Relaxed surfaces of Sc2GeTe4 (C2/m)

Miller indices refer to the conventional cell with roughly a = 15.6 Å, b = 4.2 Å, c = 7.2 Å, beta = 116.0°. A slab's termination, or an adsorbate's site, needn't be the most stable one. Unless it was free, the lattice is the bulk crystal's, which may come from another functional.

A (100) slab with O added as an adsorbate (4 Ge, 1 O, 8 Sc and 16 Te atoms), relaxed in RPBE with the first 23 atoms held:
29
Lattice="7.3525 0 0 0 8.434 0 0 0 29.1323" pbc="T T F"
Ge 0.002 0 6.701
Te 2.498 0 7.934
Te 2.541 4.217 7.936
Te 6.244 2.095 8.163
Te 6.244 6.339 8.163
Sc 3.629 2.166 9.639
Sc 3.629 6.268 9.639
Sc 0.325 4.217 9.775
Sc 0.182 0 9.97
Te 5.045 4.217 11.326
Te 4.933 0 11.422
Te 1.385 2.125 11.535
Te 1.385 6.309 11.535
Ge 3.87 2.097 13.316
Ge 3.87 6.337 13.316
Te 6.355 2.125 15.097
Te 6.355 6.309 15.097
Te 2.807 0 15.211
Te 2.695 4.217 15.307
Sc 0.206 0 16.662
Sc 0.063 4.217 16.857
Sc 4.111 2.166 16.993
Sc 4.111 6.268 16.993
O 5.634 3.464 17.578
Te 1.481 2.086 18.48
Te 1.449 6.344 18.495
Te 5.188 0.029 18.71
Te 4.749 4.506 19.166
Ge 0.334 0.021 19.926

A (100) slab with O added as an adsorbate (4 Ge, 1 O, 8 Sc and 16 Te atoms), relaxed in RPBE with the first 23 atoms held:
29
Lattice="7.3525 0 0 0 8.434 0 0 0 29.1323" pbc="T T F"
Ge 0.002 0 6.701
Te 2.498 0 7.934
Te 2.541 4.217 7.936
Te 6.244 2.095 8.163
Te 6.244 6.339 8.163
Sc 3.629 2.166 9.639
Sc 3.629 6.268 9.639
Sc 0.325 4.217 9.775
Sc 0.182 0 9.97
Te 5.045 4.217 11.326
Te 4.933 0 11.422
Te 1.385 2.125 11.535
Te 1.385 6.309 11.535
Ge 3.87 2.097 13.316
Ge 3.87 6.337 13.316
Te 6.355 2.125 15.097
Te 6.355 6.309 15.097
Te 2.807 0 15.211
Te 2.695 4.217 15.307
Sc 0.206 0 16.662
Sc 0.063 4.217 16.857
Sc 4.111 2.166 16.993
Sc 4.111 6.268 16.993
O 1.221 0.071 18.312
Te 5.277 4.213 18.675
Te 5.133 8.387 18.695
Te 1.692 2.777 18.883
Te 1.778 5.596 18.899
Ge 0.356 8.052 19.867

A (100) slab with O added as an adsorbate (4 Ge, 1 O, 8 Sc and 16 Te atoms), relaxed in RPBE with the first 23 atoms held:
29
Lattice="7.3525 0 0 0 8.434 0 0 0 29.1323" pbc="T T F"
Ge 0.002 0 6.701
Te 2.498 0 7.934
Te 2.541 4.217 7.936
Te 6.244 2.095 8.163
Te 6.244 6.339 8.163
Sc 3.629 2.166 9.639
Sc 3.629 6.268 9.639
Sc 0.325 4.217 9.775
Sc 0.182 0 9.97
Te 5.045 4.217 11.326
Te 4.933 0 11.422
Te 1.385 2.125 11.535
Te 1.385 6.309 11.535
Ge 3.87 2.097 13.316
Ge 3.87 6.337 13.316
Te 6.355 2.125 15.097
Te 6.355 6.309 15.097
Te 2.807 0 15.211
Te 2.695 4.217 15.307
Sc 0.206 0 16.662
Sc 0.063 4.217 16.857
Sc 4.111 2.166 16.993
Sc 4.111 6.268 16.993
O 2.778 1.89 18.313
Te 1.545 6.276 18.399
Te 5.28 4.276 18.718
Te 5.275 8.34 18.739
Te 0.89 2.034 18.856
Ge 0.26 8.021 20.093

A (100) slab with O added as an adsorbate (4 Ge, 1 O, 8 Sc and 16 Te atoms), relaxed in RPBE with the first 23 atoms held:
29
Lattice="7.3525 0 0 0 8.434 0 0 0 29.1323" pbc="T T F"
Ge 0.002 0 6.701
Te 2.498 0 7.934
Te 2.541 4.217 7.936
Te 6.244 2.095 8.163
Te 6.244 6.339 8.163
Sc 3.629 2.166 9.639
Sc 3.629 6.268 9.639
Sc 0.325 4.217 9.775
Sc 0.182 0 9.97
Te 5.045 4.217 11.326
Te 4.933 0 11.422
Te 1.385 2.125 11.535
Te 1.385 6.309 11.535
Ge 3.87 2.097 13.316
Ge 3.87 6.337 13.316
Te 6.355 2.125 15.097
Te 6.355 6.309 15.097
Te 2.807 0 15.211
Te 2.695 4.217 15.307
Sc 0.206 0 16.662
Sc 0.063 4.217 16.857
Sc 4.111 2.166 16.993
Sc 4.111 6.268 16.993
Te 1.492 6.351 18.314
Te 1.475 2.017 18.427
Te 5.297 8.422 18.63
Te 5.217 4.221 18.697
O 1.083 7.148 20.14
Ge 0.223 0.307 20.411

A (100) slab (4 Ge, 8 Sc and 16 Te atoms), relaxed in RPBE with the first 23 atoms held:
28
Lattice="7.3525 0 0 0 8.434 0 0 0 29.1323" pbc="T T F"
Ge 0.002 0 6.701
Te 2.498 0 7.934
Te 2.541 4.217 7.936
Te 6.244 2.095 8.163
Te 6.244 6.339 8.163
Sc 3.629 2.166 9.639
Sc 3.629 6.268 9.639
Sc 0.325 4.217 9.775
Sc 0.182 0 9.97
Te 5.045 4.217 11.326
Te 4.933 0 11.422
Te 1.385 2.125 11.535
Te 1.385 6.309 11.535
Ge 3.87 2.097 13.316
Ge 3.87 6.337 13.316
Te 6.355 2.125 15.097
Te 6.355 6.309 15.097
Te 2.807 0 15.211
Te 2.695 4.217 15.307
Sc 0.206 0 16.662
Sc 0.063 4.217 16.857
Sc 4.111 2.166 16.993
Sc 4.111 6.268 16.993
Te 1.491 2.092 18.465
Te 1.487 6.338 18.469
Te 5.192 4.215 18.694
Te 5.235 8.433 18.696
Ge 0.378 8.432 19.927

A (100) slab with CO added as an adsorbate (1 C, 4 Ge, 1 O, 8 Sc and 16 Te atoms), relaxed in RPBE with the first 23 atoms held:
30
Lattice="7.3525 0 0 0 8.434 0 0 0 29.1323" pbc="T T F"
Ge 0.002 0 6.701
Te 2.498 0 7.934
Te 2.541 4.217 7.936
Te 6.244 2.095 8.163
Te 6.244 6.339 8.163
Sc 3.629 2.166 9.639
Sc 3.629 6.268 9.639
Sc 0.325 4.217 9.775
Sc 0.182 0 9.97
Te 5.045 4.217 11.326
Te 4.933 0 11.422
Te 1.385 2.125 11.535
Te 1.385 6.309 11.535
Ge 3.87 2.097 13.316
Ge 3.87 6.337 13.316
Te 6.355 2.125 15.097
Te 6.355 6.309 15.097
Te 2.807 0 15.211
Te 2.695 4.217 15.307
Sc 0.206 0 16.662
Sc 0.063 4.217 16.857
Sc 4.111 2.166 16.993
Sc 4.111 6.268 16.993
Te 1.498 2.092 18.468
Te 1.497 6.343 18.468
Te 5.244 0 18.696
Te 5.198 4.217 18.694
Ge 0.387 0.002 19.937
C 0.285 3.666 22.851
O 0.343 4.799 22.962

A (100) slab (6 Ge, 12 Sc and 24 Te atoms), relaxed in r2SCAN+rVV10 with the first 16 atoms held:
42
Lattice="7.2096 0 0 0 8.2787 0 0 0 35.6392" pbc="T T F"
Ge 3.798 2.07 14.363
Ge 3.798 6.209 14.363
Te 6.255 2.07 16.037
Te 6.255 6.209 16.037
Te 2.704 0 16.226
Te 2.704 4.139 16.226
Sc 0.153 0 17.686
Sc 0.153 4.139 17.686
Sc 4.032 2.07 17.953
Sc 4.032 6.209 17.953
Te 1.48 2.07 19.413
Te 1.48 6.209 19.413
Te 5.139 0 19.602
Te 5.139 4.139 19.602
Ge 0.386 0 21.276
Ge 0.386 4.139 21.276
Ge 0.009 0 7.882
Te 2.461 0 9.115
Te 2.497 4.139 9.108
Te 6.123 2.066 9.308
Te 6.123 6.213 9.309
Sc 3.576 2.124 10.792
Sc 3.576 6.155 10.793
Sc 0.306 4.139 10.928
Sc 0.179 0 11.111
Te 4.859 0 12.534
Te 4.962 4.139 12.488
Te 1.341 2.088 12.679
Te 1.341 6.19 12.679
Te 2.844 0.019 22.96
Te 2.844 4.121 22.96
Te 6.535 6.209 23.105
Te 6.432 2.07 23.152
Sc 4.005 6.209 24.528
Sc 3.879 2.07 24.711
Sc 0.608 0.054 24.847
Sc 0.608 4.085 24.847
Te 5.271 4.143 26.331
Te 5.271 8.275 26.331
Te 1.687 2.07 26.531
Te 1.724 6.209 26.525
Ge 4.176 6.209 27.757
